Relaxed structures: Im-3m Fe(110) on Pm-3m FeRh(110)

2 cells of Fe(110) on 1 of FeRh(110), with [001] along [001]; the film is strained by +4.5% and +4.5% in the plane and −5.0% along its normal. The learned potential PET-MAD placed the film on the substrate, for up to three pairs of terminations. DFT then relaxed up to 6 Å on each side of the interface, with the rest of the substrate held and the rest of the film rigid, and the same atoms of each slab alone.

The interface (Fe18Rh6), relaxed in r2SCAN+rVV10:
24
Lattice="2.9844 0 0 0 4.2205 0 0 0 35.84" pbc="T T F"
Rh 1.492 0 6.845
Fe 0 2.11 6.845
Fe 0 0 8.955
Rh 1.492 2.11 8.955
Rh 1.492 0 11.065
Fe 0 2.11 11.065
Rh 1.492 2.11 13.17
Fe 0 4.22 13.173
Fe 0 2.107 15.28
Rh 1.492 4.217 15.274
Rh 1.492 2.106 17.352
Fe 0 4.216 17.424
Fe 0.001 2.105 19.435
Fe 1.493 4.215 19.407
Fe 1.493 2.103 21.37
Fe 0.001 4.214 21.355
Fe 0.001 2.103 23.304
Fe 1.493 4.213 23.304
Fe 1.493 2.102 25.231
Fe 0.001 4.213 25.231
Fe 0.001 2.102 27.149
Fe 1.493 4.213 27.149
Fe 1.493 2.102 29.067
Fe 0.001 4.213 29.067

The strained slab of Im-3m Fe(110) alone (Fe12), relaxed in r2SCAN+rVV10:
12
Lattice="2.9844 0 0 0 4.2205 0 0 0 23.04" pbc="T T F"
Fe 0.004 2.098 6.743
Fe 1.497 4.208 6.743
Fe 1.497 2.098 8.612
Fe 0.004 4.208 8.612
Fe 0.004 2.098 10.562
Fe 1.497 4.208 10.562
Fe 1.497 2.098 12.479
Fe 0.004 4.208 12.479
Fe 0.004 2.098 14.397
Fe 1.497 4.208 14.397
Fe 1.497 2.098 16.315
Fe 0.004 4.208 16.315
